Relaxed point defects in Sc7Ir8Cu15O30 (C2/m)

Each is one defect in a periodic cell, named by the atoms that it adds and removes. Nearby atoms may have rearranged, and its site needn't be the most stable one. Unless it was free, the lattice is the bulk crystal's, which may come from another functional.

Sc in place of one O atom (Cu30Ir16O59Sc15, charge +2, atomic moments summing to 0.8 μB), relaxed in r2SCAN:
120
Lattice="0 9.4576 0 8.5267 4.7288 0.2219 2.9247 0 -18.0379" pbc="T T T"
Sc 11.416 7.893 -17.81
Sc 11.42 11.025 -17.808
O 9.449 4.733 -17.578
O 9.373 7.924 -17.336
O 9.376 10.989 -17.338
Cu 6.231 3.105 -17.068
Cu 6.244 6.351 -17.077
Cu 6.245 9.464 -17.056
O 3.025 1.426 -16.65
O 3.022 8.031 -16.653
O 2.96 4.727 -16.601
Ir 9.449 6.12 -16.102
Ir 9.444 12.795 -16.11
Sc 9.421 9.458 -15.871
O 7.445 3.187 -15.689
O 7.448 6.271 -15.687
O 7.364 9.458 -15.634
Cu 4.447 2.03 -15.491
Cu 4.447 7.415 -15.496
Cu 4.26 4.724 -15.304
Sc 2.796 9.45 -15.065
O 9.488 7.664 -14.675
O 9.493 11.254 -14.678
Ir 7.461 7.863 -14.321
Ir 7.466 11.055 -14.321
Sc 7.686 4.727 -14.224
O 5.402 7.879 -13.964
O 5.408 11.036 -13.965
O 5.501 4.726 -13.945
Cu 10.659 7.521 -13.276
Cu 10.666 11.395 -13.279
O 7.542 9.461 -12.977
O 7.45 3.091 -12.912
O 7.447 6.364 -12.917
Ir 5.429 3.144 -12.575
Cu 10.131 4.73 -12.571
Ir 5.429 6.31 -12.577
Sc 5.49 9.455 -12.476
O 3.385 3.068 -12.201
O 3.387 6.387 -12.2
O 3.394 9.457 -12.114
Cu 8.779 9.465 -11.605
Cu 8.649 6.385 -11.526
Cu 8.658 12.519 -11.528
O 5.558 4.727 -11.255
O 5.431 7.82 -11.155
O 5.43 11.089 -11.153
Sc 3.494 4.73 -10.862
Ir 3.402 1.586 -10.757
Ir 3.404 7.87 -10.757
O 9.863 6.298 -10.163
O 9.959 9.463 -10.204
O 9.867 12.624 -10.162
Cu 6.681 4.724 -9.802
Cu 6.607 7.756 -9.74
Cu 6.596 11.152 -9.731
O 3.496 3.182 -9.42
O 3.503 6.277 -9.418
O 3.476 9.457 -9.419
Sc 9.949 7.887 -8.779
Sc 9.953 11.037 -8.777
Sc 9.938 4.734 -8.736
O 7.864 4.731 -8.41
O 7.861 7.904 -8.42
O 7.863 11.018 -8.421
Cu 4.776 3.033 -8.124
Cu 4.785 6.432 -8.122
Cu 4.632 9.461 -8.005
O 1.516 1.593 -7.614
O 1.399 4.732 -7.615
O 1.513 7.874 -7.613
Ir 7.983 6.318 -7.068
Ir 7.981 12.604 -7.068
Sc 7.853 9.461 -6.968
O 5.939 3.083 -6.705
O 5.944 6.378 -6.701
O 5.801 9.457 -6.6
Cu 2.679 1.623 -6.214
Cu 2.596 4.729 -6.212
Cu 2.678 7.846 -6.216
O 8.071 4.732 -5.719
O 7.995 7.812 -5.64
O 7.995 11.109 -5.639
Sc 5.973 4.729 -5.375
Ir 5.959 7.886 -5.274
Ir 5.959 11.032 -5.278
O 3.883 4.727 -4.884
O 3.921 7.868 -4.874
O 3.922 11.047 -4.873
Cu 0.757 9.461 -4.532
Cu 9.215 7.683 -4.282
Cu 9.206 11.229 -4.271
O 5.988 3.152 -3.938
O 5.987 6.303 -3.935
O 6.081 9.462 -3.899
Ir 3.964 3.149 -3.521
Ir 3.964 6.306 -3.523
Sc 4.021 9.456 -3.486
O 1.918 3.069 -3.145
O 1.918 6.385 -3.144
O 1.911 9.457 -3.066
Cu 7.224 6.364 -2.599
Cu 7.374 9.463 -2.586
Cu 7.24 12.533 -2.617
O 4.096 4.73 -2.205
O 4.005 7.834 -2.078
O 4.007 11.078 -2.077
Sc 2.058 4.728 -1.851
Ir 1.973 1.587 -1.724
Ir 1.972 7.867 -1.724
O 8.421 6.398 -1.224
O 8.421 12.514 -1.227
O 8.516 9.458 -1.13
Cu 5.308 4.742 -0.876
Cu 5.197 7.812 -0.656
Cu 5.196 11.093 -0.656
O 2.058 3.171 -0.36
O 2.062 6.285 -0.361
O 2.146 9.457 -0.392
Sc 0.089 9.456 -0.31

Sc in place of one O atom (Cu30Ir16O59Sc15, charge -4, atomic moments summing to 0.8 μB), loosely relaxed in r2SCAN:
120
Lattice="0 9.4576 0 8.5267 4.7288 0.2219 2.9247 0 -18.0379" pbc="T T T"
Sc 11.348 7.877 -17.771
Sc 11.343 11.028 -17.768
O 9.286 4.73 -17.445
O 9.286 7.937 -17.412
O 9.282 10.978 -17.414
Cu 6.195 3.099 -17.075
Cu 6.193 6.384 -17.074
Cu 6.042 9.447 -17.059
O 2.903 1.53 -16.727
O 2.899 7.921 -16.728
O 2.828 4.724 -16.602
Ir 9.383 6.301 -16.096
Ir 9.378 12.615 -16.096
Sc 9.282 9.457 -15.886
O 7.358 3.166 -15.662
O 7.364 6.294 -15.667
O 7.239 9.451 -15.703
Cu 4.156 1.444 -15.421
Cu 4.174 8.002 -15.446
Cu 3.884 4.721 -15.076
O 9.425 4.729 -14.744
O 9.426 7.755 -14.667
O 9.416 11.162 -14.668
Ir 7.378 7.89 -14.338
Ir 7.371 11.017 -14.341
Sc 7.295 4.738 -14.106
O 5.361 8.005 -14.12
O 5.351 10.862 -14.099
O 5.24 4.739 -13.82
Cu 10.686 7.662 -13.356
Cu 10.594 4.715 -13.265
Cu 10.655 11.251 -13.333
O 7.468 9.454 -12.98
O 7.512 3.024 -12.929
O 7.503 6.437 -12.908
Sc 5.378 9.423 -12.646
Ir 5.486 3.212 -12.387
Ir 5.468 6.252 -12.366
O 3.454 2.894 -12.281
O 3.432 6.559 -12.259
O 3.314 9.44 -12.071
Cu 8.78 6.47 -11.568
Cu 8.73 9.447 -11.611
Cu 8.824 12.45 -11.624
Sc 3.023 4.72 -11.506
O 5.571 11 -11.156
O 5.564 7.899 -11.102
Ir 3.535 1.566 -10.749
Ir 3.523 7.884 -10.721
Sc 5.433 4.724 -10.297
Cu 7.849 4.695 -10.228
O 10.02 6.393 -10.189
O 10.009 12.56 -10.203
O 9.891 9.455 -10.139
Cu 6.859 7.78 -9.79
Cu 6.844 11.107 -9.824
O 3.765 3.328 -9.65
O 3.734 6.134 -9.577
O 3.759 9.465 -9.368
Sc 1.715 9.477 -9.079
Sc 1.736 3.184 -8.961
Sc 1.654 6.308 -8.992
O 8.08 11.033 -8.459
O 8.118 7.855 -8.447
O 8.193 4.716 -8.304
Cu 4.639 6.03 -7.86
Cu 4.866 9.458 -7.949
Cu 4.592 3.432 -7.834
O 1.712 1.568 -7.655
O 1.753 7.915 -7.677
O 1.494 4.763 -7.604
Sc 7.998 9.437 -7.091
Ir 8.158 6.319 -7.032
Ir 8.185 12.567 -7.041
O 6.174 2.986 -6.728
O 6.12 6.43 -6.681
Cu 3.033 4.68 -6.481
O 5.981 9.451 -6.526
Cu 2.928 1.792 -6.326
Cu 2.893 7.773 -6.292
O 8.066 4.711 -5.697
Sc 5.855 4.686 -5.553
O 8.052 7.878 -5.626
O 8.061 11.006 -5.633
Ir 6.029 7.869 -5.223
Ir 6.037 11.036 -5.233
O 3.896 4.752 -4.758
O 3.979 7.85 -4.841
O 3.984 11.067 -4.846
Cu 9.133 4.727 -4.215
Cu 9.218 7.749 -4.243
Cu 9.213 11.161 -4.24
O 5.984 3.206 -3.951
O 5.979 6.234 -3.953
O 6.012 9.46 -3.821
Ir 3.969 3.153 -3.478
Ir 3.969 6.317 -3.463
Sc 3.96 9.463 -3.475
O 1.916 3.102 -3.117
O 1.912 6.374 -3.112
O 1.832 9.464 -3.057
Cu 7.212 6.256 -2.618
Cu 7.223 12.631 -2.624
Cu 7.295 9.459 -2.525
O 4.033 4.729 -2.15
O 3.899 7.903 -2.053
O 3.906 11.042 -2.07
Sc 1.995 4.738 -1.787
Ir 1.876 1.595 -1.715
Ir 1.869 7.879 -1.71
O 8.333 6.356 -1.192
O 8.328 12.548 -1.189
O 8.476 9.455 -1.132
Cu 5.177 4.722 -0.759
Cu 5.045 7.882 -0.629
Cu 5.056 11.06 -0.648
O 1.931 9.467 -0.397
O 1.99 3.181 -0.35
O 1.987 6.29 -0.348
Sc 8.389 4.724 0.116

Sc in place of one Cu atom (Cu29Ir16O60Sc15, charge +2), loosely relaxed in r2SCAN:
120
Lattice="0 9.4576 0 8.5267 4.7288 0.2219 2.9247 0 -18.0379" pbc="T T T"
Sc 2.94 3.184 -18.012
O 9.375 11.03 -17.464
O 9.415 4.719 -17.429
O 9.345 7.91 -17.428
Cu 6.412 5.907 -17.214
Cu 6.35 3.212 -17.148
Sc 6.034 8.468 -16.967
O 3.1 7.908 -16.67
O 3.04 1.589 -16.649
O 2.867 4.768 -16.632
Ir 9.503 6.309 -16.094
Ir 9.532 12.61 -16.092
Sc 9.347 9.513 -15.99
O 7.513 3.144 -15.725
O 7.472 6.286 -15.733
O 7.198 9.481 -15.733
Cu 4.142 1.608 -15.205
Cu 4.04 4.733 -15.222
Cu 4.084 7.852 -15.145
O 9.552 4.73 -14.761
O 9.462 7.829 -14.7
O 9.498 11.118 -14.653
Ir 7.426 7.891 -14.35
Ir 7.445 11.024 -14.345
Sc 7.442 4.698 -14.25
O 5.366 4.727 -13.949
O 5.399 7.898 -13.885
O 5.424 11.018 -13.909
Cu 10.711 4.737 -13.33
Cu 10.704 7.744 -13.339
Cu 10.716 11.188 -13.284
O 7.521 6.382 -12.973
O 7.507 9.448 -12.997
O 7.525 3.06 -12.941
Ir 5.468 3.149 -12.57
Ir 5.471 6.306 -12.563
Sc 5.419 9.486 -12.403
O 3.43 3.107 -12.217
O 3.445 6.36 -12.184
O 3.341 9.464 -12.12
Cu 8.829 9.448 -11.667
Cu 8.753 6.408 -11.611
Cu 8.758 12.505 -11.59
O 5.599 4.727 -11.244
O 5.485 7.804 -11.139
O 5.48 11.135 -11.119
Ir 3.422 1.601 -10.774
Sc 3.535 4.717 -10.83
Ir 3.434 7.876 -10.768
O 9.901 6.313 -10.201
O 9.989 9.469 -10.221
O 9.914 12.621 -10.19
Cu 6.714 4.74 -9.785
Cu 6.632 7.756 -9.705
Cu 6.643 11.205 -9.701
O 3.518 3.167 -9.409
O 3.539 6.296 -9.42
O 3.512 9.472 -9.439
Sc 9.966 4.741 -8.792
Sc 9.951 7.894 -8.801
Sc 9.985 11.044 -8.793
O 7.901 4.739 -8.392
O 7.884 7.918 -8.39
O 7.909 11.038 -8.399
Cu 4.798 3.035 -8.108
Cu 4.803 6.441 -8.108
Cu 4.679 9.473 -8.022
O 1.534 1.59 -7.64
O 1.44 4.738 -7.618
O 1.546 7.896 -7.629
Ir 8.01 6.328 -7.051
Ir 8.021 12.619 -7.045
Sc 7.898 9.488 -6.948
O 5.971 3.095 -6.691
O 5.965 6.39 -6.684
O 5.835 9.476 -6.593
Cu 2.713 1.645 -6.254
Cu 2.632 4.726 -6.211
Cu 2.72 7.865 -6.237
O 8.115 4.745 -5.691
O 8.016 7.827 -5.627
O 8.029 11.126 -5.604
Sc 6.02 4.738 -5.365
Ir 5.983 7.897 -5.262
Ir 5.988 11.053 -5.263
O 3.923 4.744 -4.882
O 3.939 7.867 -4.875
O 3.939 11.083 -4.899
Cu 0.759 9.464 -4.463
Cu 9.229 7.669 -4.272
Cu 9.233 11.281 -4.233
O 6.028 3.17 -3.908
O 6.027 6.315 -3.917
O 6.101 9.476 -3.888
Ir 3.991 3.164 -3.523
Ir 3.996 6.316 -3.514
Sc 4.041 9.489 -3.542
O 1.943 3.041 -3.15
O 1.955 6.442 -3.107
O 1.936 9.472 -3.006
Cu 7.278 6.343 -2.579
Cu 7.397 9.478 -2.59
Cu 7.304 12.61 -2.586
O 4.143 4.737 -2.186
O 4.028 7.852 -2.106
O 4 11.09 -2.109
Sc 2.076 4.712 -1.886
Ir 1.986 1.61 -1.685
Ir 2.008 7.899 -1.679
O 8.434 6.355 -1.16
O 8.555 9.472 -1.169
O 8.47 12.645 -1.166
Cu 5.283 4.69 -0.763
Cu 5.22 11.202 -0.757
Cu 5.235 7.723 -0.747
O 2.089 3.231 -0.358
O 2.109 6.261 -0.354
O 2.161 9.51 -0.297
Sc 8.52 4.78 0.181
Sc 8.515 11.053 0.193

Sc in place of one Cu atom (Cu29Ir16O60Sc15, charge +1, atomic moments summing to 0.8 μB), loosely relaxed in r2SCAN:
120
Lattice="0 9.4576 0 8.5267 4.7288 0.2219 2.9247 0 -18.0379" pbc="T T T"
Sc 2.947 3.184 -18.025
O 9.389 11.02 -17.472
O 9.381 4.719 -17.429
O 9.392 7.908 -17.422
Cu 6.412 6.021 -17.209
Cu 6.334 3.209 -17.148
Sc 6.006 8.632 -16.931
O 3.033 1.593 -16.656
O 3.065 7.913 -16.666
O 2.904 4.77 -16.64
Ir 9.501 6.307 -16.089
Ir 9.513 12.6 -16.098
Sc 9.384 9.502 -16.001
O 7.489 3.126 -15.718
O 7.469 6.29 -15.71
O 7.28 9.498 -15.673
Cu 4.16 1.535 -15.226
Cu 4.07 4.728 -15.224
Cu 4.07 7.924 -15.137
O 9.548 4.715 -14.755
O 9.469 7.825 -14.691
O 9.505 11.114 -14.652
Sc 7.442 4.691 -14.279
Ir 7.433 7.886 -14.324
Ir 7.457 11.036 -14.31
O 5.37 4.718 -13.923
O 5.396 7.879 -13.865
O 5.424 11.018 -13.903
Cu 2.199 6.474 -13.512
Cu 10.702 7.726 -13.332
Cu 10.717 14.169 -13.325
O 7.506 6.354 -12.963
O 7.515 9.45 -12.965
O 7.506 3.09 -12.916
Ir 5.457 3.138 -12.553
Ir 5.465 6.298 -12.544
Sc 5.43 9.477 -12.429
O 3.415 3.086 -12.204
O 3.434 6.362 -12.171
O 3.343 9.457 -12.103
Cu 8.739 6.39 -11.607
Cu 8.82 9.443 -11.635
Cu 8.745 12.529 -11.576
O 5.597 4.711 -11.224
O 5.471 7.811 -11.128
O 5.461 11.109 -11.108
Ir 3.411 1.591 -10.76
Sc 3.54 4.709 -10.843
Ir 3.429 7.869 -10.755
O 9.885 6.308 -10.196
O 9.993 9.461 -10.209
O 9.904 12.613 -10.181
Cu 6.725 4.724 -9.783
Cu 6.622 7.761 -9.7
Cu 6.633 11.173 -9.696
O 3.518 3.168 -9.402
O 3.543 6.28 -9.415
O 3.514 9.466 -9.426
Sc 1.467 6.308 -9.016
Sc 9.974 4.734 -8.796
Sc 9.958 7.886 -8.8
O 7.911 4.736 -8.394
O 7.888 7.915 -8.397
O 7.914 11.03 -8.406
Cu 4.808 3.048 -8.112
Cu 4.812 6.426 -8.108
Cu 4.684 9.466 -8.021
O 1.543 1.581 -7.638
O 1.436 4.731 -7.621
O 1.554 7.889 -7.632
Ir 8.017 6.325 -7.057
Ir 8.028 12.613 -7.053
Sc 7.899 9.483 -6.956
O 5.982 3.1 -6.697
O 5.975 6.381 -6.687
O 5.84 9.475 -6.6
Cu 2.72 1.616 -6.249
Cu 2.624 4.717 -6.216
Cu 2.726 7.873 -6.24
O 8.11 4.742 -5.703
O 8.02 7.827 -5.638
O 8.036 11.121 -5.616
Sc 6.012 4.735 -5.353
Ir 5.988 7.897 -5.273
Ir 5.996 11.05 -5.272
O 3.925 4.735 -4.905
O 3.947 7.881 -4.884
O 3.952 11.063 -4.898
Cu 0.751 0.014 -4.478
Cu 9.248 7.705 -4.296
Cu 9.239 11.269 -4.246
O 6.041 3.161 -3.916
O 6.032 6.321 -3.928
O 6.096 9.476 -3.901
Ir 4.001 3.164 -3.539
Ir 3.998 6.317 -3.536
Sc 4.033 9.477 -3.509
O 1.958 3.071 -3.175
O 1.961 6.433 -3.129
O 1.927 9.48 -3.033
Cu 7.27 6.368 -2.58
Cu 7.391 9.481 -2.596
Cu 7.305 12.606 -2.588
O 4.141 4.74 -2.21
O 4.028 7.837 -2.123
O 4.001 11.099 -2.117
Sc 2.078 4.726 -1.882
Ir 1.974 1.62 -1.717
Ir 2.003 7.904 -1.703
O 8.43 6.355 -1.171
O 8.557 9.48 -1.179
O 8.465 12.649 -1.171
Cu 5.246 4.711 -0.761
Cu 5.221 11.173 -0.757
Cu 5.198 7.76 -0.699
O 2.095 3.23 -0.381
O 2.114 6.267 -0.374
O 2.099 9.532 -0.353
Sc 0.011 6.334 -0.024
Sc 8.488 4.781 0.191

Ir in place of one O atom (Cu30Ir17O59Sc14, charge +1, atomic moments summing to 2 μB), loosely relaxed in r2SCAN:
120
Lattice="0 9.4576 0 8.5267 4.7288 0.2219 2.9247 0 -18.0379" pbc="T T T"
O 9.454 7.914 -17.498
O 9.448 10.985 -17.506
O 9.545 4.729 -17.395
Cu 6.407 3.102 -17.143
Cu 6.408 6.361 -17.141
Cu 6.296 9.464 -17.076
O 3.089 1.607 -16.786
O 3.1 7.849 -16.785
O 3.002 4.728 -16.701
Ir 9.578 6.311 -16.069
Sc 9.469 9.456 -16.073
Ir 9.583 12.599 -16.077
O 7.552 3.142 -15.688
O 7.553 6.314 -15.681
O 7.404 9.461 -15.632
Cu 4.171 1.59 -15.305
Cu 4.23 4.734 -15.329
Cu 4.177 7.883 -15.303
O 9.465 7.859 -14.683
O 9.477 11.053 -14.686
Ir 10.514 4.732 -14.424
Sc 7.585 4.717 -14.266
Ir 7.439 7.881 -14.305
Ir 7.447 11.037 -14.303
O 5.445 4.725 -13.941
O 5.376 7.887 -13.913
O 5.382 11.037 -13.925
Cu 10.666 7.464 -13.34
Cu 10.682 11.432 -13.345
O 7.405 3.095 -12.89
O 7.406 6.359 -12.904
O 7.445 9.461 -12.936
Ir 5.384 3.141 -12.561
Ir 5.388 6.313 -12.565
Sc 5.371 9.466 -12.503
O 3.336 3.024 -12.192
Cu 9.947 4.731 -12.157
O 3.343 6.429 -12.192
O 3.303 9.459 -11.993
Cu 8.68 9.467 -11.559
Cu 8.523 6.515 -11.447
Cu 8.531 12.393 -11.443
O 5.52 4.727 -11.244
O 5.388 7.823 -11.136
O 5.384 11.093 -11.122
Sc 3.456 4.727 -10.92
Ir 3.367 1.599 -10.698
Ir 3.372 7.859 -10.703
O 9.923 9.464 -10.209
O 9.81 6.288 -10.14
O 9.817 12.632 -10.139
Cu 6.635 4.725 -9.79
Cu 6.604 7.76 -9.757
Cu 6.589 11.156 -9.733
O 3.488 3.233 -9.409
O 3.494 6.228 -9.414
O 3.432 9.456 -9.361
Sc 9.949 7.896 -8.785
Sc 9.956 11.029 -8.781
Sc 9.901 4.733 -8.684
O 7.829 4.732 -8.408
O 7.852 7.911 -8.425
O 7.856 11.015 -8.421
Cu 4.779 3.093 -8.12
Cu 4.78 6.382 -8.121
Cu 4.582 9.446 -7.954
O 1.52 1.614 -7.606
O 1.396 4.732 -7.614
O 1.521 7.854 -7.602
Ir 7.99 6.323 -7.078
Ir 7.99 12.603 -7.074
Sc 7.853 9.462 -6.971
O 5.955 3.093 -6.712
O 5.956 6.37 -6.711
O 5.803 9.455 -6.606
Cu 2.686 1.649 -6.212
Cu 2.602 4.726 -6.212
Cu 2.694 7.811 -6.214
O 8.095 4.735 -5.736
O 8.033 7.815 -5.651
O 8.029 11.107 -5.65
Sc 5.999 4.73 -5.367
Ir 5.994 7.885 -5.289
Ir 5.991 11.032 -5.294
O 3.926 4.726 -4.912
O 3.956 7.851 -4.895
O 3.953 11.061 -4.895
Cu 0.77 2.977 -4.544
Cu 0.749 6.475 -4.527
Cu 0.775 9.462 -4.542
O 6.071 3.146 -3.957
O 6.071 6.31 -3.954
O 6.125 9.461 -3.925
Ir 4.045 3.16 -3.54
Ir 4.045 6.293 -3.542
Sc 4.052 9.453 -3.518
O 2.006 3.076 -3.189
O 2.005 6.379 -3.188
O 1.951 9.455 -3.102
Cu 7.484 9.463 -2.676
Cu 7.344 12.561 -2.656
Cu 7.338 6.34 -2.646
O 4.287 4.73 -2.207
O 4.066 7.827 -2.139
O 4.063 11.079 -2.144
Sc 2.233 4.729 -1.879
Ir 2.039 1.584 -1.764
Ir 2.04 7.868 -1.762
O 8.5 6.318 -1.253
O 8.67 9.457 -1.268
O 8.501 12.596 -1.256
Cu 5.436 4.744 -0.771
Cu 5.248 7.769 -0.742
Cu 5.235 11.098 -0.742
O 2.195 3.179 -0.413
O 2.194 6.277 -0.41
O 2.202 9.457 -0.428
Sc 0.098 3.171 -0.111
Sc 0.091 6.288 -0.11
Sc 0.144 9.456 -0.15

Ir in place of one O atom (Cu30Ir17O59Sc14, charge -1), loosely relaxed in r2SCAN:
120
Lattice="0 9.4576 0 8.5267 4.7288 0.2219 2.9247 0 -18.0379" pbc="T T T"
Sc 2.957 9.453 -18.011
O 9.407 7.968 -17.532
O 9.414 10.947 -17.532
O 9.442 4.736 -17.423
Cu 6.345 3.103 -17.126
Cu 6.35 6.368 -17.125
Cu 6.229 9.458 -17.079
O 3.095 1.643 -16.748
O 3.001 4.722 -16.692
O 3.099 7.808 -16.745
Ir 9.556 6.326 -16.084
Ir 9.555 12.6 -16.092
Sc 9.456 9.457 -16.03
O 7.521 3.144 -15.7
O 7.521 6.325 -15.694
O 7.381 9.465 -15.661
Cu 4.269 4.722 -15.333
Cu 4.139 1.581 -15.246
Cu 4.151 7.869 -15.249
O 9.482 7.861 -14.679
O 9.492 11.064 -14.689
Sc 7.803 4.728 -14.299
Ir 10.569 4.724 -14.306
Ir 7.449 7.888 -14.32
Ir 7.457 11.042 -14.32
O 5.497 4.727 -13.943
O 5.398 7.873 -13.91
O 5.403 11.049 -13.922
Cu 10.689 11.649 -13.35
Cu 10.658 7.241 -13.335
O 7.413 3.1 -12.913
O 7.413 6.365 -12.923
O 7.47 9.466 -12.942
Ir 5.406 3.151 -12.572
Ir 5.41 6.306 -12.573
Sc 5.387 9.465 -12.542
O 3.343 3.007 -12.201
O 3.35 6.447 -12.199
Cu 9.914 4.736 -12.085
O 3.375 9.461 -11.967
Cu 8.694 9.462 -11.568
Cu 8.544 6.556 -11.482
Cu 8.552 12.364 -11.478
O 5.548 4.727 -11.237
O 5.411 7.826 -11.134
O 5.412 11.091 -11.127
Sc 3.478 4.728 -10.991
Ir 3.405 1.607 -10.692
Ir 3.406 7.855 -10.695
O 9.826 6.294 -10.153
O 9.946 9.462 -10.221
O 9.831 12.626 -10.15
Cu 6.678 4.721 -9.797
Cu 6.634 7.758 -9.768
Cu 6.644 11.146 -9.769
O 3.515 3.264 -9.416
O 3.522 6.199 -9.42
O 3.482 9.459 -9.348
Sc 1.471 6.299 -9.035
Sc 9.989 7.892 -8.816
Sc 9.949 4.734 -8.738
O 7.874 4.73 -8.413
O 7.884 7.907 -8.432
O 7.893 11.01 -8.432
Cu 4.795 3.128 -8.12
Cu 4.795 6.347 -8.118
Cu 4.643 9.462 -7.961
O 1.546 1.603 -7.622
O 1.421 4.73 -7.628
O 1.548 7.863 -7.623
Ir 8.015 6.32 -7.085
Ir 8.016 12.6 -7.085
Sc 7.892 9.458 -6.995
O 5.98 3.102 -6.713
O 5.98 6.359 -6.71
O 5.845 9.459 -6.604
Cu 2.715 1.608 -6.225
Cu 2.604 4.723 -6.217
Cu 2.729 7.869 -6.238
O 8.094 4.731 -5.745
O 8.045 7.815 -5.66
O 8.042 11.102 -5.662
Sc 6 4.729 -5.348
Ir 6.006 7.884 -5.289
Ir 6.005 11.036 -5.291
O 3.929 4.724 -4.931
O 3.972 7.878 -4.9
O 3.97 11.041 -4.898
Cu 0.774 2.972 -4.55
Cu 0.758 6.472 -4.542
Cu 0.735 9.452 -4.529
O 6.071 3.146 -3.942
O 6.067 6.311 -3.945
O 6.09 9.459 -3.931
Ir 4.03 3.157 -3.554
Ir 4.028 6.298 -3.56
Sc 4.008 9.457 -3.477
O 1.998 3.086 -3.192
O 1.995 6.364 -3.194
O 1.916 9.453 -3.105
Cu 7.425 9.442 -2.662
Cu 7.306 6.298 -2.596
Cu 7.312 12.601 -2.593
O 4.217 4.731 -2.232
O 4.032 7.813 -2.158
O 4.034 11.096 -2.153
Ir 2 1.583 -1.76
Sc 2.171 4.726 -1.841
Ir 2 7.865 -1.76
O 8.626 9.453 -1.273
O 8.477 6.27 -1.207
O 8.479 12.635 -1.202
Cu 5.321 4.738 -0.766
Cu 5.218 7.795 -0.768
Cu 5.218 11.099 -0.764
O 2.141 3.173 -0.413
O 2.147 6.279 -0.411
O 2.105 9.453 -0.428
Sc 0.02 3.159 -0.086
Sc 0.027 6.287 -0.085

Ir in place of one O atom (Cu30Ir17O59Sc14, charge -3, atomic moments summing to 1.7 μB), loosely relaxed in r2SCAN:
120
Lattice="0 9.4576 0 8.5267 4.7288 0.2219 2.9247 0 -18.0379" pbc="T T T"
O 9.362 7.916 -17.453
O 9.362 11.015 -17.451
O 9.333 4.738 -17.43
Cu 6.307 3.076 -17.146
Cu 6.314 6.4 -17.148
Cu 6.079 9.46 -17.078
O 3.026 1.582 -16.692
O 2.902 4.736 -16.669
O 3.021 7.885 -16.701
Ir 9.501 6.318 -16.102
Ir 9.496 12.615 -16.102
Sc 9.363 9.46 -15.962
O 7.321 9.47 -15.771
O 7.467 3.155 -15.727
O 7.473 6.335 -15.726
Cu 4.268 8.03 -15.395
Cu 4.225 1.509 -15.334
Cu 4.048 4.743 -15.23
O 9.546 4.739 -14.761
O 9.567 7.803 -14.667
O 9.551 11.122 -14.668
Ir 7.5 7.937 -14.393
Ir 7.489 11.011 -14.395
Sc 7.426 4.752 -14.211
O 5.481 8.056 -14.079
O 5.375 4.73 -13.969
O 5.454 10.964 -14.021
Cu 2.244 9.469 -13.584
Cu 2.268 3.057 -13.511
Cu 2.231 6.374 -13.489
O 7.576 3.03 -13.038
O 7.563 6.463 -13.025
O 7.636 9.476 -13.011
Ir 5.531 3.15 -12.595
Ir 5.518 6.313 -12.585
Sc 5.548 9.453 -12.512
O 3.516 3.152 -12.161
O 3.498 6.296 -12.157
O 3.441 9.45 -12.18
Cu 9.011 9.483 -11.756
Cu 8.687 6.322 -11.576
Cu 8.677 12.54 -11.553
O 5.521 7.847 -11.18
O 5.526 11.072 -11.183
Ir 6.667 4.68 -10.881
Ir 3.485 1.575 -10.813
Ir 3.477 7.871 -10.807
Sc 3.931 4.733 -10.748
O 10.105 9.446 -10.273
O 9.932 6.266 -10.24
O 9.946 12.609 -10.23
Cu 6.668 7.077 -9.783
Cu 6.752 11.832 -9.783
O 3.58 9.454 -9.462
O 3.502 3.089 -9.402
O 3.502 6.355 -9.394
Sc 1.513 9.44 -9.087
Sc 9.968 7.882 -8.925
Sc 9.961 10.998 -8.916
Cu 6.093 4.708 -8.629
O 7.885 7.829 -8.465
O 7.901 11.032 -8.42
O 8.071 4.749 -8.271
Cu 4.697 2.897 -8.014
Cu 4.687 6.519 -7.994
Cu 4.602 9.451 -7.94
O 1.564 1.592 -7.677
O 1.419 4.701 -7.691
O 1.552 7.841 -7.678
Sc 7.868 9.427 -7.099
Ir 8.061 6.348 -6.999
Ir 8.048 12.571 -7.01
O 5.966 3.019 -6.64
O 5.967 6.442 -6.629
O 5.825 9.451 -6.561
Cu 2.772 1.673 -6.32
Cu 2.649 4.697 -6.306
Cu 2.764 7.787 -6.324
O 8.079 4.729 -5.663
O 7.98 7.908 -5.606
O 7.988 11.004 -5.637
Sc 5.974 4.73 -5.41
Ir 5.956 7.904 -5.207
Ir 5.965 11.01 -5.22
O 3.895 4.72 -4.92
O 3.898 7.856 -4.888
O 3.91 11.051 -4.886
Cu 9.2 7.78 -4.263
Cu 9.191 11.139 -4.273
Cu 9.207 4.726 -4.232
O 5.999 3.171 -3.924
O 5.99 6.277 -3.915
O 6.046 9.466 -3.8
Ir 3.967 3.153 -3.537
Ir 3.957 6.294 -3.539
Sc 3.99 9.452 -3.502
O 1.929 3.096 -3.161
O 1.918 6.364 -3.167
O 1.88 9.458 -3.067
Cu 7.223 6.282 -2.571
Cu 7.386 9.458 -2.566
Cu 7.233 12.612 -2.58
O 4.129 4.726 -2.215
O 3.96 7.826 -2.117
O 3.964 11.08 -2.116
Sc 2.091 4.733 -1.83
Ir 1.927 1.594 -1.741
Ir 1.924 7.864 -1.742
O 8.394 6.309 -1.178
O 8.566 9.46 -1.172
O 8.393 12.615 -1.179
Cu 5.239 4.742 -0.776
Cu 5.137 7.778 -0.7
Cu 5.142 11.139 -0.703
O 2.072 3.18 -0.388
O 2.075 6.281 -0.388
O 1.987 9.458 -0.43
Sc 8.453 4.735 0.217
Sc 8.512 7.883 0.216
Sc 8.51 11.042 0.213
